Relaxed structures from a DFT study of these cases:
- a Ga dangling bond (backed by three N) with added OH near the interface of SiO2 on the polar faces of GaN
- a Ga dangling bond (backed by three N) near the interface of SiO2 on the polar faces of GaN

They can include metastable forms and reference structures, such as a clean host or a free molecule. Learned potentials proposed many of the starting structures, and made any amorphous part.

A periodic cell (Ga79H6N75O74Si33, charge +2), relaxed in r2SCAN:
267
Lattice="11.4786 0 0 -0.4415 11.4701 0 0.483 -0.349 25.1699" pbc="T T T"
N 2.293 8.874 0.448
N 8.453 7.233 0.509
N 4.585 11.142 0.606
N 9.373 4.213 0.716
N 3.212 5.763 0.736
N 0.11 6.509 0.733
N 5.403 8.038 0.698
N 6.239 4.912 0.759
N 10.705 9.594 0.832
N 7.715 10.375 0.838
N 1.886 0.492 0.854
N 10.307 1.216 0.915
N 7.187 1.955 0.903
N 1.004 3.501 0.863
N 4.103 2.756 0.978
Ga 10.245 7.766 1.248
Ga 4.066 9.378 1.213
Ga 3.716 0.914 1.344
Ga 8.005 5.465 1.262
Ga 1.871 7.092 1.27
Ga 7.191 8.574 1.321
Ga 1.024 10.121 1.316
Ga 6.753 0.139 1.371
Ga 8.968 2.46 1.432
Ga 2.756 4.028 1.447
Ga 11.114 4.769 1.367
Ga 4.988 6.233 1.379
Ga 0.558 1.734 1.496
Ga 5.873 3.218 1.53
Ga 9.445 10.916 1.486
N 4.085 9.35 3.231
N 6.746 0.152 3.345
N 3.677 0.928 3.341
N 11.14 4.757 3.338
N 8.05 5.532 3.266
N 4.976 6.29 3.333
N 1.891 7.079 3.267
N 10.244 7.81 3.253
N 7.181 8.567 3.285
N 1.017 10.103 3.289
N 0.579 1.713 3.427
N 8.943 2.472 3.394
N 2.762 4.014 3.391
N 9.409 10.876 3.42
N 5.861 3.227 3.454
Ga 1.91 0.412 3.95
Ga 0.112 6.559 3.899
Ga 8.5 7.296 3.932
Ga 5.408 8.084 3.921
Ga 2.344 8.848 3.927
Ga 10.736 9.574 3.937
Ga 10.28 1.203 4.005
Ga 7.184 1.929 4
Ga 4.079 2.714 4.003
Ga 0.995 3.508 3.995
Ga 9.363 4.274 3.954
Ga 6.31 5.034 3.98
Ga 3.207 5.808 3.956
Ga 7.627 10.346 3.96
Ga 4.54 11.112 3.951
N 1.9 0.418 5.917
N 7.168 1.946 5.949
N 1.001 3.497 5.948
N 9.36 4.281 5.921
N 6.3 5.043 5.947
N 3.219 5.804 5.929
N 0.121 6.558 5.896
N 8.502 7.315 5.911
N 5.423 8.083 5.917
N 2.349 8.857 5.91
N 10.745 9.595 5.907
N 7.626 10.354 5.931
N 4.543 11.122 5.934
N 10.282 1.2 5.964
N 4.077 2.734 5.978
Ga 3.654 0.925 6.543
Ga 0.589 1.696 6.535
Ga 8.933 2.483 6.518
Ga 5.868 3.252 6.546
Ga 11.137 4.764 6.504
Ga 1.89 7.078 6.513
Ga 10.264 7.831 6.527
Ga 1.019 10.121 6.548
Ga 9.404 10.859 6.521
Ga 6.753 0.161 6.562
Ga 2.752 4.033 6.554
Ga 8.052 5.553 6.588
Ga 4.98 6.309 6.573
Ga 7.187 8.582 6.57
Ga 4.111 9.346 6.568
N 6.765 0.172 8.537
N 3.657 0.941 8.517
N 0.607 1.687 8.512
N 8.917 2.482 8.456
N 5.865 3.268 8.514
N 11.132 4.732 8.468
N 1.896 7.09 8.485
N 10.267 7.845 8.504
N 1.034 10.146 8.539
N 9.421 10.858 8.481
N 2.728 4.057 8.555
N 8.036 5.559 8.577
N 4.976 6.308 8.577
N 7.2 8.586 8.559
N 4.126 9.347 8.57
Ga 10.262 1.21 9
Ga 4.088 2.751 9.028
Ga 0.113 6.531 8.994
Ga 7.176 1.975 9.134
Ga 0.957 3.467 9.105
Ga 9.358 4.24 9.102
Ga 2.332 8.86 9.131
Ga 10.754 9.62 9.146
Ga 4.555 11.163 9.129
Ga 1.922 0.441 9.212
Ga 6.275 5.023 9.24
Ga 3.202 5.849 9.162
Ga 8.526 7.332 9.216
Ga 5.465 8.068 9.216
Ga 7.672 10.376 9.163
N 10.245 1.244 10.885
N 0.115 6.473 10.888
N 4.035 2.811 10.953
N 9.355 4.214 11.042
N 7.139 1.988 11.1
N 2.36 8.86 11.129
N 7.743 10.401 11.125
N 4.544 11.181 11.125
N 0.936 3.417 11.238
N 3.151 5.857 11.242
N 8.572 7.336 11.243
N 10.83 9.629 11.159
N 1.973 0.473 11.289
N 6.234 5.011 11.272
N 5.485 8.077 11.252
Ga 2.707 4.034 11.422
Ga 4.142 9.376 11.506
Ga 11.085 4.764 11.576
Ga 10.418 7.814 11.631
Ga 9.53 10.97 11.64
Ga 6.808 0.191 11.72
Ga 0.44 1.561 11.731
Ga 8.929 2.439 11.692
Ga 8.064 5.5 11.746
Ga 1.746 7.126 11.669
Ga 3.783 1.084 11.766
Ga 5.774 3.17 11.755
Ga 7.278 8.662 11.915
Ga 1.1 10.152 11.921
Ga 4.951 6.316 11.997
O 0.384 7.581 13.093
O 11.035 0.339 13.159
O 4.87 2.058 13.181
O 11.044 5.301 13.431
O 6.682 -0.057 13.474
O 9.068 2.028 13.457
O 8.366 5.169 13.485
H 0.016 6.22 13.512
H 0.602 8.35 13.673
O 7.302 8.966 13.706
O 1.413 9.845 13.707
O 4.816 6.26 13.805
Si 9.903 0.907 14.263
Si 9.655 5.282 14.394
Si 7.077 10.412 14.417
O 3.096 8.016 14.639
O 8.561 11.087 14.678
Si 4.898 2.448 14.79
O 6.065 3.59 14.87
Si 2.42 9.478 14.924
O 3.614 10.568 14.904
O 3.398 3.005 15.1
Si 3.865 6.632 15.06
O 2.658 5.503 15.15
O 9.724 6.676 15.223
O 9.869 4.03 15.325
O 10.664 1.544 15.534
O 5.254 1.228 15.768
O 0.882 3.522 15.78
O 6.142 10.353 15.753
Si 2.411 4.055 15.866
O 7.439 5.754 15.956
Si 4.715 11.09 15.995
Si 10.849 3.043 16.133
Si 6.788 4.253 16.18
O 1.623 9.428 16.305
Si 8.596 6.857 16.393
O 4.661 6.764 16.494
O 8.296 8.447 16.575
O 7.823 3.188 16.806
O 10.581 9.798 16.822
O 5.591 4.46 17.248
O 2.745 4.174 17.406
Si 0.559 9.516 17.512
Si 9.096 9.58 17.456
O 4.145 10.743 17.458
O 10.306 3.105 17.664
O 8.203 10.919 17.662
Si 5.245 5.942 17.818
O 9.145 6.367 17.831
Si 8.733 3.093 18.161
O 0.561 8.101 18.311
O 0.986 10.739 18.496
O 6.616 6.442 18.581
O 8.429 1.729 18.939
Si 2.784 4.831 18.875
O 4.082 5.814 18.923
Si 8 0.177 18.992
Si 8.126 5.94 19.034
O 9.421 9.098 18.971
Si 4.407 11.174 19.01
O 6.417 0.032 19.069
O 8.297 4.325 19.128
O 1.464 5.718 19.146
O 4.047 1.084 19.292
Si 0.995 7.201 19.598
O 2.93 3.571 19.841
Si 1.21 -0.201 20.029
O 3.975 9.942 19.984
O 1.687 1.326 20.269
Si 3.159 2.038 20.266
O 2.262 7.921 20.289
Si 9.466 10.022 20.32
O 8.137 10.929 20.327
O 8.577 6.619 20.417
O 10.687 11.078 20.373
O 11.224 6.998 20.625
Si 2.836 9.284 20.948
O 1.625 10.353 21.039
Si 9.777 7.299 21.278
O 9.575 8.897 21.454
O 3.964 2.205 21.653
O 5.333 0.047 22.321
O 3.237 8.905 22.479
Si 4.833 1.492 22.799
O 9.637 6.715 22.805
O 5.73 8.972 23.416
O 4.905 4.465 23.531
O 1.093 7.672 23.531
O 6.054 2.245 23.567
O 9.764 2.241 23.638
O 11.064 4.597 23.558
O 2.319 5.06 23.576
O 1.118 1.211 23.739
O 8.357 4.431 23.654
O 6.966 6.574 23.662
O 7.785 -0.234 23.803
O 4.275 6.917 23.815
O 8.339 8.647 23.804
Si 2.276 8.713 23.789
Ga 5.598 10.715 23.764
O 9.915 10.668 23.825
Ga 0.754 5.915 23.933
Si 8.524 7.058 23.929
O 1.655 10.223 23.875
O 3.7 1.063 23.951
Ga 6.598 4.013 23.966
Ga 10.853 0.91 24.101
Si 9.787 3.783 24.056
Si 3.769 5.394 24.103
Si 5.73 7.571 24.092
Si 8.446 10.18 24.23
Si 2.314 0.303 24.258
H 7.639 1.58 25.045
H 1.5 3.106 25.008
H 11.133 9.364 24.984
H 4.66 2.436 25.131

A periodic cell (Ga79H6N75O74Si33, charge +1, net moment 1 μB), relaxed in r2SCAN:
267
Lattice="11.4786 0 0 -0.4415 11.4701 0 0.483 -0.349 25.1699" pbc="T T T"
N 2.289 8.869 0.438
N 8.452 7.224 0.506
N 4.582 11.133 0.594
N 9.369 4.205 0.703
N 6.238 4.906 0.745
N 3.21 5.757 0.719
N 0.106 6.503 0.718
N 5.402 8.032 0.684
N 1.88 0.486 0.844
N 0.999 3.495 0.848
N 10.701 9.586 0.824
N 7.712 10.369 0.832
N 10.303 1.21 0.904
N 7.184 1.947 0.89
N 4.097 2.749 0.963
Ga 10.242 7.758 1.248
Ga 4.062 9.369 1.208
Ga 3.711 0.907 1.337
Ga 8.003 5.457 1.261
Ga 1.867 7.084 1.262
Ga 7.189 8.566 1.317
Ga 1.018 10.115 1.314
Ga 6.748 0.133 1.366
Ga 8.964 2.453 1.427
Ga 2.751 4.021 1.436
Ga 11.11 4.763 1.359
Ga 4.985 6.225 1.368
Ga 0.553 1.729 1.489
Ga 5.869 3.209 1.517
Ga 9.442 10.91 1.483
N 10.237 7.8 3.245
N 4.076 9.34 3.217
N 6.738 0.145 3.333
N 3.669 0.917 3.324
N 11.133 4.75 3.322
N 8.044 5.522 3.257
N 4.969 6.28 3.315
N 1.882 7.07 3.252
N 7.175 8.559 3.276
N 1.009 10.094 3.281
N 0.571 1.706 3.413
N 8.936 2.464 3.383
N 5.855 3.217 3.434
N 2.754 4.005 3.373
N 9.403 10.869 3.412
Ga 1.902 0.405 3.947
Ga 3.2 5.798 3.948
Ga 0.106 6.549 3.9
Ga 8.493 7.287 3.929
Ga 5.398 8.073 3.913
Ga 2.335 8.836 3.925
Ga 10.728 9.565 3.936
Ga 4.531 11.104 3.946
Ga 10.275 1.197 4.004
Ga 7.175 1.923 3.995
Ga 4.072 2.705 3.992
Ga 0.986 3.501 3.99
Ga 9.361 4.266 3.953
Ga 6.3 5.022 3.971
Ga 7.619 10.34 3.954
N 1.887 0.409 5.905
N 7.158 1.939 5.937
N 0.986 3.489 5.928
N 9.358 4.271 5.911
N 6.286 5.029 5.927
N 3.209 5.793 5.907
N 0.111 6.548 5.888
N 8.491 7.304 5.905
N 5.408 8.072 5.896
N 2.336 8.842 5.9
N 10.732 9.582 5.902
N 7.615 10.349 5.916
N 4.531 11.112 5.919
N 10.273 1.191 5.954
N 4.067 2.72 5.95
Ga 3.642 0.919 6.542
Ga 0.581 1.694 6.542
Ga 8.923 2.475 6.517
Ga 5.848 3.24 6.547
Ga 2.741 4.018 6.546
Ga 11.134 4.755 6.522
Ga 1.883 7.058 6.521
Ga 10.256 7.816 6.53
Ga 1.009 10.111 6.542
Ga 9.392 10.853 6.515
Ga 6.739 0.155 6.557
Ga 8.037 5.532 6.574
Ga 4.967 6.295 6.568
Ga 7.168 8.576 6.552
Ga 4.098 9.336 6.562
N 8.905 2.477 8.447
N 6.749 0.165 8.524
N 3.64 0.929 8.501
N 0.596 1.686 8.502
N 5.842 3.254 8.504
N 2.717 4.033 8.497
N 11.133 4.734 8.479
N 8.018 5.532 8.548
N 1.889 7.059 8.483
N 10.245 7.831 8.516
N 7.168 8.588 8.529
N 1.018 10.128 8.524
N 9.406 10.852 8.47
N 4.968 6.293 8.551
N 4.107 9.34 8.552
Ga 10.256 1.21 8.995
Ga 0.112 6.523 9.023
Ga 7.159 1.971 9.131
Ga 4.051 2.751 9.056
Ga 9.357 4.234 9.107
Ga 2.317 8.834 9.12
Ga 10.741 9.622 9.126
Ga 4.535 11.159 9.123
Ga 1.905 0.431 9.207
Ga 0.979 3.467 9.163
Ga 6.256 5.005 9.238
Ga 3.203 5.781 9.183
Ga 8.466 7.307 9.158
Ga 5.436 8.053 9.203
Ga 7.654 10.371 9.156
N 10.226 1.229 10.876
N 4.004 2.791 10.947
N 9.341 4.218 11.034
N 0.101 6.526 10.952
N 7.129 1.98 11.09
N 2.34 8.833 11.099
N 7.727 10.394 11.11
N 4.526 11.172 11.118
N 0.92 3.422 11.175
N 3.19 5.799 11.157
N 8.473 7.311 11.173
N 5.459 8.077 11.232
N 10.8 9.602 11.175
N 1.939 0.437 11.261
N 6.22 4.994 11.268
Ga 10.276 7.802 11.42
Ga 4.11 9.371 11.485
Ga 11.084 4.752 11.621
Ga 1.836 7.049 11.617
Ga 9.512 10.971 11.649
Ga 6.787 0.188 11.712
Ga 3.748 1.081 11.742
Ga 0.438 1.585 11.692
Ga 8.919 2.439 11.678
Ga 5.73 3.147 11.733
Ga 2.711 3.982 11.843
Ga 8.039 5.468 11.758
Ga 7.234 8.662 11.895
Ga 1.089 10.109 11.925
Ga 4.918 6.296 11.968
O 11.021 0.332 13.145
O 4.9 2.046 13.197
O 9.058 2.034 13.447
O 11.029 5.294 13.384
O 1.167 7.096 13.386
O 6.694 -0.091 13.465
O 8.358 5.239 13.507
H 0.535 6.291 13.566
O 7.368 8.964 13.685
O 1.555 9.873 13.656
O 4.813 6.417 13.795
H 1.784 7.301 14.127
Si 9.91 0.924 14.25
Si 9.714 5.32 14.344
Si 7.113 10.399 14.406
O 8.572 11.111 14.698
Si 4.949 2.432 14.802
O 6.092 3.603 14.894
O 3.047 8.012 14.88
O 3.675 10.559 14.949
Si 2.424 9.541 14.956
Si 3.951 6.653 15.136
O 3.458 2.944 15.203
O 9.75 6.7 15.223
O 9.88 4.088 15.343
O 2.795 5.485 15.252
O 10.692 1.587 15.498
O 5.363 1.217 15.77
O 0.922 3.558 15.766
O 6.193 10.315 15.751
Si 2.47 4.025 15.904
O 7.47 5.748 16.008
Si 4.789 11.086 16.012
Si 10.879 3.087 16.099
Si 6.83 4.242 16.204
O 1.576 9.61 16.306
Si 8.64 6.851 16.401
O 4.789 6.782 16.538
O 8.303 8.435 16.612
O 7.859 3.167 16.829
O 10.542 9.861 16.861
O 5.638 4.44 17.288
O 2.742 4.118 17.465
Si 0.533 9.601 17.523
Si 9.068 9.586 17.491
O 4.232 10.771 17.49
O 10.363 3.109 17.647
O 8.139 10.9 17.711
O 9.197 6.376 17.847
Si 5.311 5.925 17.859
Si 8.8 3.088 18.161
O 0.583 8.167 18.299
O 0.95 10.805 18.534
O 6.666 6.415 18.645
Si 2.797 4.849 18.892
O 4.112 5.809 18.929
Si 4.863 -0.229 19.036
Si 8.004 0.205 19.04
O 8.519 1.728 18.963
Si 8.191 5.929 19.049
O 9.426 9.119 19.008
O 8.374 4.317 19.14
O 1.494 5.777 19.123
O 6.415 0.16 19.162
O 4.004 1.126 19.282
Si 1.022 7.258 19.578
O 2.909 3.625 19.914
O 3.991 10.004 20.008
Si 1.196 -0.156 20.071
O 1.67 1.37 20.32
Si 3.144 2.078 20.288
O 2.29 7.976 20.27
O 8.634 6.607 20.437
Si 9.467 10.038 20.357
O 8.13 10.935 20.37
O 10.679 11.103 20.437
O 11.266 7.047 20.625
Si 2.851 9.331 20.955
O 1.636 10.394 21.059
Si 9.817 7.313 21.292
O 9.587 8.905 21.482
O 3.985 2.212 21.657
O 5.341 0.043 22.322
O 3.243 8.925 22.483
Si 4.839 1.486 22.801
O 9.672 6.723 22.82
O 5.741 8.963 23.397
O 4.909 4.464 23.515
O 11.071 4.581 23.547
O 1.102 7.662 23.513
O 6.057 2.24 23.572
O 9.76 2.234 23.624
O 8.362 4.428 23.635
O 2.321 5.058 23.558
O 6.976 6.569 23.65
O 1.114 1.206 23.727
O 7.785 -0.242 23.795
O 4.281 6.913 23.798
O 8.34 8.639 23.804
Si 2.274 8.712 23.785
Ga 5.598 10.703 23.763
O 9.913 10.663 23.817
O 3.694 1.052 23.94
Ga 0.754 5.908 23.923
Si 8.534 7.052 23.927
O 1.637 10.215 23.872
Si 9.787 3.775 24.046
Ga 6.601 4.013 23.96
Ga 10.849 0.904 24.095
Si 3.771 5.391 24.089
Si 5.737 7.565 24.08
Si 8.445 10.173 24.227
Si 2.307 0.296 24.251
H 7.637 1.57 25.033
H 1.492 3.098 24.993
H 11.129 9.356 24.977
H 4.655 2.43 25.117

A periodic cell (Ga79H6N75O74Si33, charge +1, net moment 1 μB), relaxed in r2SCAN:
267
Lattice="11.4786 0 0 -0.4415 11.4701 0 0.483 -0.349 25.1699" pbc="T T T"
N 2.277 8.875 0.44
N 8.438 7.232 0.511
N 4.57 11.137 0.595
N 9.356 4.211 0.704
N 6.226 4.91 0.745
N 3.198 5.762 0.719
N 0.093 6.507 0.718
N 5.39 8.037 0.686
N 1.866 0.487 0.847
N 0.986 3.498 0.85
N 10.688 9.589 0.827
N 7.7 10.373 0.832
N 10.291 1.214 0.907
N 7.172 1.951 0.891
N 4.084 2.752 0.963
Ga 4.05 9.373 1.21
Ga 3.698 0.91 1.336
Ga 7.99 5.461 1.263
Ga 1.855 7.088 1.263
Ga 10.231 7.762 1.251
Ga 7.175 8.572 1.321
Ga 1.005 10.117 1.318
Ga 6.736 0.136 1.367
Ga 8.951 2.458 1.428
Ga 2.738 4.026 1.436
Ga 11.098 4.767 1.359
Ga 4.973 6.229 1.369
Ga 0.541 1.732 1.493
Ga 5.856 3.213 1.517
Ga 9.43 10.914 1.485
N 10.226 7.803 3.248
N 4.064 9.343 3.219
N 6.725 0.147 3.334
N 3.656 0.919 3.324
N 11.122 4.754 3.323
N 8.033 5.526 3.259
N 4.957 6.284 3.316
N 1.87 7.073 3.253
N 7.162 8.563 3.279
N 0.997 10.096 3.285
N 0.56 1.709 3.417
N 8.924 2.467 3.385
N 5.842 3.22 3.435
N 2.741 4.008 3.374
N 9.391 10.871 3.414
Ga 1.89 0.407 3.95
Ga 3.187 5.801 3.949
Ga 0.094 6.552 3.902
Ga 8.481 7.291 3.931
Ga 5.385 8.077 3.915
Ga 2.323 8.839 3.928
Ga 10.715 9.567 3.941
Ga 4.518 11.106 3.947
Ga 10.263 1.199 4.005
Ga 7.163 1.926 3.995
Ga 4.059 2.707 3.993
Ga 0.974 3.504 3.993
Ga 9.349 4.269 3.954
Ga 6.287 5.025 3.971
Ga 7.606 10.344 3.956
N 1.875 0.409 5.908
N 7.145 1.94 5.937
N 0.973 3.492 5.932
N 9.348 4.274 5.914
N 6.274 5.03 5.927
N 3.196 5.795 5.908
N 0.099 6.551 5.891
N 8.48 7.308 5.907
N 5.395 8.074 5.899
N 2.324 8.843 5.903
N 10.72 9.583 5.906
N 7.603 10.351 5.918
N 4.518 11.112 5.921
N 10.261 1.193 5.955
N 4.053 2.72 5.951
Ga 3.63 0.919 6.545
Ga 0.57 1.695 6.543
Ga 8.911 2.476 6.515
Ga 5.835 3.241 6.544
Ga 2.73 4.02 6.548
Ga 11.123 4.76 6.528
Ga 1.872 7.059 6.524
Ga 10.244 7.816 6.535
Ga 0.998 10.111 6.548
Ga 9.38 10.854 6.517
Ga 6.726 0.156 6.559
Ga 8.025 5.535 6.572
Ga 4.955 6.298 6.569
Ga 7.155 8.578 6.554
Ga 4.085 9.337 6.567
N 8.893 2.477 8.445
N 6.735 0.164 8.526
N 3.627 0.927 8.504
N 0.585 1.685 8.504
N 5.828 3.252 8.499
N 2.706 4.035 8.5
N 11.122 4.741 8.488
N 8.005 5.535 8.543
N 1.881 7.058 8.485
N 10.234 7.831 8.523
N 7.155 8.589 8.531
N 1.008 10.125 8.532
N 9.393 10.854 8.472
N 4.956 6.295 8.551
N 4.094 9.338 8.559
Ga 10.243 1.212 8.996
Ga 0.109 6.53 9.036
Ga 7.146 1.972 9.127
Ga 4.038 2.749 9.056
Ga 9.341 4.236 9.099
Ga 2.305 8.828 9.135
Ga 10.728 9.624 9.129
Ga 4.522 11.156 9.13
Ga 1.894 0.429 9.212
Ga 0.968 3.467 9.162
Ga 6.243 5.004 9.229
Ga 3.193 5.782 9.189
Ga 8.451 7.309 9.159
Ga 5.424 8.053 9.209
Ga 7.641 10.372 9.156
N 10.213 1.23 10.876
N 3.99 2.785 10.947
N 9.32 4.219 11.025
N 0.104 6.541 10.973
N 7.116 1.981 11.084
N 2.328 8.818 11.115
N 7.712 10.395 11.111
N 4.511 11.166 11.126
N 0.905 3.423 11.176
N 6.211 4.986 11.246
N 3.19 5.795 11.162
N 8.457 7.312 11.177
N 5.449 8.074 11.242
N 10.784 9.604 11.174
N 1.927 0.434 11.27
Ga 10.258 7.805 11.414
Ga 4.096 9.363 11.502
Ga 11.063 4.753 11.595
Ga 6.774 0.191 11.706
Ga 3.736 1.079 11.749
Ga 0.424 1.583 11.692
Ga 8.905 2.441 11.674
Ga 5.718 3.147 11.728
Ga 1.843 7.036 11.672
Ga 9.497 10.972 11.651
Ga 2.7 3.979 11.841
Ga 8.019 5.466 11.751
Ga 7.221 8.668 11.905
Ga 1.075 10.101 11.931
Ga 4.925 6.283 11.965
O 10.997 0.323 13.146
O 4.886 2.067 13.201
O 10.931 5.328 13.34
O 9.057 2.054 13.444
O 6.688 -0.041 13.465
O 8.282 5.232 13.508
H 0.449 6.238 13.501
O 1.273 6.893 13.479
O 7.344 9.004 13.691
O 1.512 9.803 13.654
O 4.896 6.309 13.799
H 1.864 6.527 14.176
Si 9.9 0.941 14.252
Si 9.644 5.33 14.332
Si 7.085 10.44 14.415
O 8.544 11.149 14.728
Si 4.934 2.466 14.801
O 3.306 8.104 14.78
O 6.104 3.603 14.906
Si 2.441 9.489 14.919
O 3.567 10.659 14.958
Si 4.054 6.699 15.116
O 3.457 3.046 15.169
O 2.791 5.601 15.247
O 9.712 6.712 15.202
O 9.857 4.102 15.326
O 10.723 1.621 15.468
O 0.914 3.65 15.728
O 6.13 10.348 15.735
O 5.304 1.255 15.791
Si 2.464 4.11 15.879
O 7.474 5.735 16.029
Si 4.724 11.119 16.005
Si 10.885 3.124 16.073
Si 6.838 4.227 16.221
O 1.601 9.414 16.283
Si 8.632 6.853 16.406
O 4.85 6.773 16.542
O 8.29 8.436 16.612
O 7.873 3.153 16.834
O 10.572 9.808 16.853
O 5.655 4.425 17.316
O 2.742 4.192 17.435
Si 0.566 9.525 17.503
Si 9.09 9.57 17.481
O 4.207 10.768 17.492
O 10.385 3.126 17.626
O 8.189 10.904 17.693
O 9.216 6.382 17.843
Si 5.344 5.919 17.873
Si 8.827 3.085 18.157
O 0.575 8.126 18.337
O 1.01 10.754 18.479
O 6.696 6.408 18.662
Si 2.824 4.86 18.892
O 4.134 5.827 18.932
Si 4.894 -0.252 19.033
Si 8.04 0.198 19.023
O 8.553 1.724 18.958
O 9.419 9.088 18.998
O 6.452 0.127 19.125
O 8.409 4.314 19.138
Si 8.223 5.926 19.055
O 1.516 5.759 19.177
O 4.059 1.111 19.305
Si 1.04 7.24 19.619
O 2.963 3.605 19.867
Si 1.232 -0.177 20.005
O 4.035 9.981 20.013
O 1.682 1.362 20.235
Si 3.16 2.062 20.267
O 2.31 7.974 20.288
Si 9.49 10.021 20.335
O 8.666 6.598 20.445
O 8.164 10.933 20.358
O 10.716 11.072 20.366
O 11.294 7.027 20.675
Si 2.877 9.334 20.958
O 1.674 10.413 21.028
Si 9.836 7.309 21.311
O 9.615 8.905 21.478
O 3.94 2.203 21.672
O 5.333 0.049 22.318
O 3.243 8.944 22.497
Si 4.82 1.485 22.803
O 9.672 6.729 22.84
O 5.737 8.968 23.399
O 4.9 4.473 23.512
O 11.061 4.58 23.549
O 1.098 7.664 23.511
O 6.036 2.245 23.571
O 9.749 2.237 23.626
O 8.348 4.427 23.633
O 2.311 5.062 23.557
O 1.106 1.214 23.73
O 6.969 6.576 23.654
O 7.773 -0.234 23.797
O 4.271 6.919 23.799
O 8.334 8.649 23.798
Si 2.263 8.719 23.788
Ga 5.587 10.708 23.762
O 9.902 10.671 23.818
O 3.688 1.038 23.949
Ga 0.742 5.911 23.922
Si 8.525 7.063 23.934
O 1.611 10.217 23.871
Si 9.775 3.778 24.046
Ga 6.589 4.015 23.96
Ga 10.841 0.911 24.098
Si 3.761 5.397 24.088
Si 5.728 7.57 24.082
Si 8.434 10.182 24.227
Si 2.292 0.295 24.254
H 7.627 1.574 25.034
H 1.479 3.1 24.995
H 11.118 9.36 24.979
H 4.644 2.434 25.118
